Relaxed structures: Hg0.4375Cd0.5625Se0.375Te0.625/InP0.125Sb0.875 on Cd0.4375Mg0.5625Te(110)

Each layer is strained to the substrate's lattice, and an alloy is one quasirandom cell.

Bulk Hg0.4375Cd0.5625Se0.375Te0.625, strained in its (110) plane (9 Cd, 7 Hg, 6 Se and 10 Te atoms), relaxed in r2SCAN+rVV10:
32
Lattice="9.1712 0 0 0 12.97 0 0 0 8.8844" pbc="T T T"
Te 2.284 4.948 1.148
Te 6.899 4.954 1.149
Hg 0.01 6.649 1.099
Te 2.263 11.302 1.132
Cd 4.581 12.9 1.117
Cd 0.014 0.026 1.22
Cd 4.591 6.61 1.224
Te 6.915 11.322 1.166
Cd 2.181 3.12 3.321
Cd 6.994 3.12 3.316
Se 0.002 1.577 3.378
Te 4.587 1.598 3.375
Se 0.006 8.201 3.351
Se 4.587 8.206 3.366
Cd 2.289 9.626 3.416
Cd 6.89 9.611 3.429
Te 2.254 4.928 5.494
Te 6.924 4.927 5.492
Hg 4.592 6.492 5.475
Se 2.269 11.312 5.502
Se 6.903 11.31 5.503
Cd 4.589 12.706 5.524
Hg 9.164 12.841 5.535
Hg 0.002 6.629 5.558
Te 4.59 1.562 7.714
Te 4.564 8.186 7.742
Se 9.165 8.203 7.745
Cd 2.175 9.744 7.658
Hg 6.934 9.746 7.712
Te 0.002 1.61 7.762
Hg 2.322 3.258 7.762
Hg 6.855 3.263 7.766

Bulk InP0.125Sb0.875, strained in its (110) plane (16 In, 2 P and 14 Sb atoms), relaxed in r2SCAN+rVV10:
32
Lattice="9.1712 0 0 0 12.97 0 0 0 9.0789" pbc="T T T"
In 4.57 0.034 1.144
In 0.006 6.477 1.132
Sb 2.269 4.818 1.151
Sb 6.901 4.827 1.169
In 4.577 6.44 1.151
Sb 2.264 11.4 1.16
Sb 6.91 11.395 1.161
In 0.023 0.158 1.288
P 0.035 1.674 3.435
Sb 4.571 1.68 3.428
In 7.03 3.119 3.42
Sb 0.022 8.069 3.436
Sb 4.56 8.067 3.434
In 2.292 9.722 3.405
In 6.877 9.686 3.427
In 2.164 3.238 3.532
In 0.003 0.128 5.534
P 2.263 4.817 5.638
Sb 6.894 4.842 5.648
In 0.142 6.346 5.672
In 4.431 6.317 5.651
Sb 2.263 11.397 5.652
Sb 6.913 11.395 5.652
In 4.589 12.966 5.667
In 2.278 3.356 7.794
Sb 0.026 1.656 7.928
Sb 4.552 1.668 7.921
In 6.881 3.237 7.94
Sb 0.022 8.071 7.908
Sb 4.559 8.069 7.912
In 6.897 9.722 7.925
In 2.271 9.758 7.946

A superlattice of the two layers (18 Cd, 14 Hg, 32 In, 4 P, 28 Sb, 12 Se and 20 Te atoms), relaxed in r2SCAN:
128
Lattice="9.1712 0 0 0 12.97 0 0 0 35.9267" pbc="T T T"
Cd 0.009 0.017 1.033
Cd 4.573 12.933 1.016
Te 2.274 4.855 1.116
Hg 0 6.642 1.106
Te 6.887 11.256 1.108
Te 6.897 4.863 1.211
Cd 4.58 6.552 1.213
Te 2.278 11.263 1.182
Se 0 1.414 3.325
Cd 2.178 2.963 3.262
Cd 6.998 2.962 3.332
Te 4.588 1.458 3.4
Se 4.591 8.108 3.379
Se 9.165 8.103 3.412
Cd 2.283 9.503 3.445
Cd 6.888 9.535 3.411
Te 2.248 4.8 5.433
Te 6.929 4.805 5.482
Hg 4.591 6.366 5.478
Se 2.265 11.197 5.515
Se 6.903 11.198 5.503
Hg 9.162 12.743 5.532
Hg 0.004 6.515 5.606
Cd 4.585 12.582 5.553
Te 4.585 1.447 7.73
Hg 2.322 3.157 7.722
Te 4.561 8.057 7.748
Cd 2.176 9.626 7.67
Hg 6.925 9.633 7.716
Te 0.003 1.496 7.765
Hg 6.85 3.147 7.757
Se 9.163 8.087 7.778
Te 2.287 4.811 10.029
Te 6.897 4.823 10.036
Hg 0.013 6.508 9.993
Te 2.263 11.197 10.02
Cd 4.582 12.794 10.025
Cd 4.59 6.483 10.115
Te 6.917 11.212 10.057
Cd 0.016 12.9 10.127
Cd 2.183 3.023 12.237
Cd 6.996 3 12.209
Se 0.009 8.078 12.233
Se 0.009 1.46 12.307
Te 4.585 1.484 12.292
Se 4.587 8.086 12.251
Cd 2.289 9.506 12.287
Cd 6.894 9.49 12.312
Te 2.266 4.796 14.447
Te 6.917 4.802 14.389
Hg 4.591 6.376 14.353
Hg 0.007 6.48 14.401
Se 2.275 11.172 14.385
Se 6.902 11.161 14.405
Cd 4.596 12.554 14.404
Hg 9.158 12.683 14.445
Te 4.596 1.475 16.562
Te 4.609 8.149 16.616
Se 9.143 8.152 16.581
Cd 2.18 9.713 16.624
Te 9.163 1.523 16.653
Hg 2.325 3.205 16.834
Hg 6.847 3.235 16.767
Hg 6.957 9.909 16.836
In 0.008 6.624 18.75
Sb 2.236 11.429 18.848
Sb 6.935 4.924 18.903
In 4.59 6.483 18.925
In 4.543 0.034 18.992
Sb 2.246 4.923 18.96
Sb 6.929 11.497 19.053
In 0.054 0.202 19.19
Sb 0.041 8.147 21.131
In 2.287 9.844 21.142
P 0.043 1.808 21.24
Sb 4.567 1.826 21.161
In 7.044 3.261 21.188
Sb 4.544 8.159 21.183
In 6.886 9.734 21.248
In 2.156 3.389 21.348
In 0.007 0.231 23.317
In 4.59 0.125 23.396
Sb 6.889 4.958 23.429
In 4.423 6.43 23.417
In 0.143 6.452 23.401
Sb 2.272 11.505 23.403
Sb 6.909 11.504 23.427
P 2.264 4.933 23.453
In 2.28 3.459 25.59
Sb 0.023 8.189 25.637
Sb 0.023 1.767 25.698
Sb 4.554 1.77 25.673
In 6.879 3.347 25.716
Sb 4.562 8.185 25.672
In 6.896 9.836 25.698
In 2.275 9.872 25.702
In 4.571 0.13 27.97
Sb 2.267 4.947 27.996
Sb 6.904 4.949 28.015
In 0.004 6.608 27.956
In 4.581 6.561 27.992
Sb 2.262 11.502 28.003
Sb 6.91 11.497 28.01
In 0.021 0.259 28.121
P 0.032 1.782 30.245
Sb 4.573 1.786 30.241
In 7.031 3.231 30.262
In 2.164 3.338 30.349
Sb 0.021 8.182 30.277
Sb 4.56 8.18 30.277
In 2.292 9.839 30.263
In 6.875 9.801 30.281
In -0.001 0.272 32.361
P 2.264 4.92 32.445
In 4.593 0.15 32.514
Sb 6.889 4.951 32.49
In 0.145 6.439 32.509
In 4.423 6.421 32.487
Sb 2.267 11.539 32.497
Sb 6.91 11.527 32.492
In 2.285 3.423 34.558
In 6.859 9.699 34.636
In 2.306 9.78 34.694
Sb 0.029 1.747 34.759
Sb 4.544 1.75 34.807
In 6.874 3.307 34.754
Sb 0.031 8.142 34.75
Sb 4.548 8.08 34.785
